Relaxed structures from a DFT study of NEt3 adsorbed on amorphous SiO2 with 4.1 OH per nm²

They can include metastable forms and reference structures, such as a clean host or a free molecule. Learned potentials proposed many of the starting structures, and made any amorphous part.

The free adsorbate (C6H15N), relaxed in r2SCAN+rVV10:
22
C6H15N
C -0.84 2.436 0.673
C -1.122 0.964 0.412
N -0.079 0.315 -0.376
C 1.132 0.104 0.408
C 2.288 -0.451 -0.406
C -0.561 -0.888 -1.051
C -0.94 -2.071 -0.157
H 0.025 2.584 1.319
H -1.696 2.898 1.167
H -0.657 2.958 -0.267
H -1.291 0.448 1.375
H -2.054 0.879 -0.153
H 0.944 -0.551 1.28
H 1.426 1.072 0.815
H 2.123 -1.485 -0.711
H 3.204 -0.428 0.188
H 2.445 0.15 -1.304
H 0.201 -1.204 -1.766
H -1.43 -0.59 -1.645
H -1.31 -2.896 -0.767
H -1.725 -1.805 0.553
H -0.084 -2.44 0.411
